Relaxed surfaces of Hf2CuAs (P21/m)

Miller indices refer to the conventional cell with roughly a = 5.3 Å, b = 3.7 Å, c = 7.6 Å, beta = 110.5°. A slab's termination, or an adsorbate's site, needn't be the most stable one. Unless it was free, the lattice is the bulk crystal's, which may come from another functional.

A (111) slab (6 As, 6 Cu and 12 Hf atoms), relaxed in RPBE:
24
Lattice="6.5464 0 0 -0.0873 8.5559 0 0 0 21.0658" pbc="T T F"
As 4.858 7.952 7.368
Cu 1.617 3.705 7.548
Hf 0.459 1.079 7.921
As 5.733 3.723 7.905
Hf 3.649 5.466 7.882
Cu 2.504 8.043 8.243
Hf 3.619 1.966 8.275
Hf 0.285 6.283 8.406
Cu 6.012 2.23 10.023
As 2.704 6.409 10.139
Hf 1.62 3.828 10.31
Hf 4.891 8.121 10.28
Hf 1.568 0.435 10.786
Hf 4.839 4.728 10.756
As 3.755 2.147 10.927
Cu 0.447 6.326 11.043
Hf 6.174 2.273 12.659
Cu 3.955 0.513 12.823
Hf 2.841 6.59 12.79
Hf 6 7.477 13.144
Hf 2.81 3.09 13.184
As 0.727 4.833 13.161
Cu 4.842 4.851 13.518
As 1.601 0.604 13.698

A (111) slab with H added as an adsorbate (6 As, 6 Cu, 1 H and 12 Hf atoms), relaxed in RPBE with the first 12 atoms held:
25
Lattice="6.5464 0 0 -0.0873 8.5559 0 0 0 21.0658" pbc="T T F"
As 4.858 7.952 6.118
Cu 1.617 3.705 6.298
Hf 3.649 5.466 6.632
Hf 0.459 1.079 6.671
As 5.733 3.723 6.655
Hf 3.619 1.966 7.025
Cu 2.504 8.043 6.993
Hf 0.285 6.283 7.156
Cu 6.012 2.23 8.773
As 2.704 6.409 8.889
Hf 4.891 8.121 9.03
Hf 1.62 3.828 9.06
Hf 1.559 0.442 9.539
Hf 4.845 4.733 9.478
As 3.75 2.152 9.677
Cu 0.447 6.337 9.792
Hf 6.149 2.271 11.426
Hf 2.907 6.534 11.535
Cu 3.949 0.508 11.561
Hf 2.783 3.052 11.939
As 0.738 4.817 11.865
Hf 6.008 7.482 11.905
Cu 4.873 4.768 12.308
As 1.59 0.604 12.457
H 4.491 6.393 12.915
